Relaxed surfaces of LuBO3 (R-3c)

Miller indices refer to the conventional cell with roughly a = 4.9 Å, c = 16.1 Å. A slab's termination, or an adsorbate's site, needn't be the most stable one. Unless it was free, the lattice is the bulk crystal's, which may come from another functional.

A (10-14) slab (8 B, 8 Lu and 24 O atoms), relaxed in r2SCAN:
40
Lattice="4.9148 0 0 0 7.8236 0 0 0 25.6724" pbc="T T F"
O 0.822 3.566 7.691
O 4.093 7.478 7.691
O 1.363 0.455 8.333
O 3.552 4.367 8.333
B 4.883 0.486 8.393
B 0.032 4.398 8.393
Lu 2.398 2.436 8.521
Lu 2.517 6.348 8.521
O 4.295 1.431 9.258
O 0.62 5.342 9.258
O 1.795 2.718 10.567
O 3.12 6.63 10.567
Lu 4.89 1.646 11.353
B 2.47 3.604 11.391
O 3.843 3.618 11.385
Lu 0.025 5.558 11.353
O 1.072 7.529 11.385
B 2.445 7.516 11.391
O 3.152 0.546 12.199
O 1.763 4.457 12.199
O 0.695 1.927 13.473
O 4.22 5.839 13.473
Lu 2.432 0.827 14.32
O 3.529 2.767 14.288
B 4.902 2.78 14.282
Lu 2.482 4.739 14.32
B 0.012 6.692 14.282
O 1.386 6.679 14.288
O 0.662 3.667 15.105
O 4.253 7.578 15.105
O 1.838 1.042 16.415
O 3.077 4.954 16.415
Lu 4.856 0.036 17.152
Lu 0.059 3.948 17.152
B 2.425 1.986 17.279
O 3.82 2.018 17.34
O 1.095 5.93 17.34
B 2.49 5.898 17.279
O 1.635 2.818 17.981
O 3.28 6.73 17.981

A (01-12) slab (6 B, 6 Lu and 18 O atoms), relaxed in r2SCAN:
30
Lattice="4.9148 0 0 0 6.0871 0 0 0 26.5368" pbc="T T F"
O 1.118 5.475 7.927
B 4.763 5.335 8.303
O 3.91 0.351 8.526
O 4.228 4.085 8.698
Lu 4.807 2.106 9.497
Lu 2.426 5.141 9.513
O 1.804 3.023 10.178
O 0.827 0.313 10.54
B 2.451 2.592 11.331
O 3.837 2.639 11.344
O 3.585 5.746 11.406
B 0.047 5.759 11.462
O 1.783 2.139 12.436
O 0.698 5.101 12.493
Lu 2.457 0.135 13.268
Lu 0 3.178 13.268
O 4.217 1.256 14.044
O 3.132 4.218 14.101
O 1.33 0.61 15.13
B 4.868 0.598 15.075
O 1.078 3.717 15.193
B 2.464 3.764 15.205
O 4.088 6.043 15.997
O 3.11 3.333 16.359
Lu 2.489 1.215 17.024
Lu 0.108 4.251 17.039
O 0.687 2.271 17.839
O 1.005 6.005 18.01
B 0.152 1.021 18.233
O 3.797 0.881 18.61

A (11-26) slab (12 B, 12 Lu and 36 O atoms), relaxed in r2SCAN:
60
Lattice="7.8236 0 0 -3.0875 7.9331 0 0 0 26.1307" pbc="T T F"
O -0.346 7.544 8.059
B 3.361 0.844 8.308
O -0.057 4.905 8.269
O 4.744 0.717 8.537
O 2.672 1.975 8.49
O 3.576 5.95 8.56
Lu -2.003 6.331 8.762
Lu 1.448 6.435 8.816
O 4.793 4.053 9.183
B 3.634 4.729 9.265
B -0.437 4.365 9.459
O -0.381 3.045 9.807
O 0.648 0.129 10.059
Lu 5.39 2.16 10.139
O 2.541 4.428 10.097
Lu 1.599 2.209 10.259
O -0.959 5.339 10.324
O 1.356 6.955 10.882
O 3.52 1.228 11.044
B 4.472 7.771 11.062
B 0.45 7.847 11.432
O 6.683 0.803 11.496
O 4.468 6.497 11.618
O 5.296 3.452 12.043
Lu 2.496 5.517 12.151
Lu -1.495 5.429 12.417
O -0.431 7.402 12.398
O 0.556 4.527 12.468
O 1.336 2.286 12.573
B 4.421 3.2 13.074
B 0.524 3.293 13.057
O 3.61 4.206 13.558
Lu 6.44 1.063 13.714
O 4.389 1.965 13.662
O 2.289 7.023 13.732
Lu 2.45 0.975 13.98
O -0.35 3.04 14.088
O -2.61 7.928 14.513
O -1.737 5.689 14.635
B 1.408 6.578 14.698
O 1.425 5.265 15.087
B 5.209 6.655 15.069
O 0.502 7.47 15.249
O 5.904 1.153 15.807
Lu 3.346 4.283 15.871
O 2.404 2.064 16.034
Lu -0.444 4.332 15.992
O 4.297 6.364 16.072
O 5.326 3.447 16.324
B 5.382 2.127 16.671
B 1.312 1.763 16.866
O 0.152 2.439 16.948
Lu 3.498 0.057 17.315
Lu 6.948 0.161 17.369
O 1.369 0.543 17.57
O 2.274 4.517 17.641
O 0.201 5.775 17.593
B 1.584 5.648 17.823
O 5.002 1.587 17.862
O 2.204 6.881 18.071

A (10-17) slab (24 B, 24 Lu and 72 O atoms), relaxed in r2SCAN:
120
Lattice="9.8296 0 0 -2.4574 11.2976 0 0 0 27.5366" pbc="T T F"
O 3.801 4.818 7.621
O 6.162 4.987 7.647
O 8.6 5.042 7.778
B 4.892 5.48 7.941
Lu 7.23 6.776 8.214
B -0.127 5.698 8.299
O 1.098 5.226 8.351
O 1.08 1.039 8.514
O 5.003 6.723 8.591
O 6.099 1.438 8.667
Lu 7.341 3.517 8.726
O -0.516 6.961 8.815
Lu 2.524 3.828 8.879
O 8.705 1.838 8.972
O 3.732 1.848 9.128
B 0.248 1.906 9.124
B 5.062 2.13 9.237
O 6.794 8.418 9.655
Lu 2.497 0.189 9.814
Lu 7.486 0.27 9.878
O 0.757 2.899 9.948
O 5.475 3.272 9.916
O 4.058 9.681 10.015
O 2.243 8.232 10.068
O -0.924 9.502 10.11
B 7.518 9.481 10.138
B 2.691 9.493 10.206
Lu 4.711 7.613 10.548
O 8.016 4.634 10.551
O 1.905 10.56 10.629
O 3.185 4.697 10.743
Lu 0.239 7.661 10.722
O 6.874 10.601 10.665
B 7.442 5.734 11.192
O 6.071 5.855 11.227
O 1.143 5.736 11.39
B 2.511 5.708 11.399
O 1.908 0.902 11.733
O 6.635 0.984 11.703
Lu -0.006 3.885 11.72
O 8.242 6.686 11.767
Lu 4.974 4.014 11.883
O 3.274 6.65 12.043
O 8.751 1.93 12.162
B 2.524 2.017 12.292
B 7.382 1.997 12.283
O 3.894 2.058 12.301
O 5.579 8.441 12.511
Lu 0.074 0.06 12.716
Lu 4.839 0.054 12.69
O 1.762 3.018 12.838
O 0.769 8.443 12.764
O 6.754 3.06 12.878
B 4.927 9.489 13.103
O -1.367 9.439 13.163
O 3.544 9.504 13.197
B 0.009 9.467 13.261
Lu 7.315 7.564 13.623
O 5.625 10.553 13.638
O -0.639 4.611 13.731
O 0.639 10.574 13.805
O 4.205 4.632 13.898
Lu 2.514 7.62 13.914
B -0.009 5.717 14.276
O 6.286 5.68 14.339
O 1.367 5.745 14.374
B 4.903 5.695 14.433
O 5.533 0.827 14.658
O 0.696 0.869 14.699
Lu 2.383 3.827 14.821
Lu 7.448 3.833 14.847
O -0.769 6.741 14.772
O 4.25 6.743 15.026
O 8.393 1.829 15.236
B -0.066 1.87 15.244
B 4.905 1.89 15.254
O 3.536 1.957 15.374
O 6.555 8.534 15.494
Lu 4.855 11.17 15.653
Lu 2.464 0.002 15.817
O 5.652 2.903 15.834
O 0.549 2.984 15.804
O 1.588 8.499 15.769
O -1.143 9.448 16.147
B 7.319 9.477 16.137
O 3.758 9.329 16.31
B 2.387 9.451 16.345
Lu -0.239 7.523 16.815
O 6.645 10.487 16.794
O 2.955 4.583 16.872
O 7.924 4.624 16.908
Lu 5.119 7.571 16.988
O 1.813 10.55 16.985
B 7.138 5.692 17.331
O 0.924 5.682 17.427
B 2.312 5.704 17.399
O 5.772 5.503 17.521
O 7.587 6.952 17.468
O 6.812 0.614 17.621
O 1.701 0.988 17.589
Lu 4.801 3.617 17.658
Lu -0.04 3.698 17.723
O 3.036 6.767 17.882
B 7.225 1.757 18.299
B 2.209 1.981 18.413
O 8.555 2.039 18.409
O 3.582 2.049 18.565
Lu 9.763 0.059 18.657
O 0.516 8.224 18.721
Lu 4.946 0.37 18.811
O 6.188 2.449 18.87
O 4.827 8.461 18.946
O 1.377 2.848 19.023
B 0.127 9.487 19.238
O -1.098 9.959 19.186
Lu 2.6 8.408 19.323
B 4.938 9.704 19.595
O 1.229 10.142 19.759
O 3.668 10.197 19.89
O 6.029 10.366 19.916
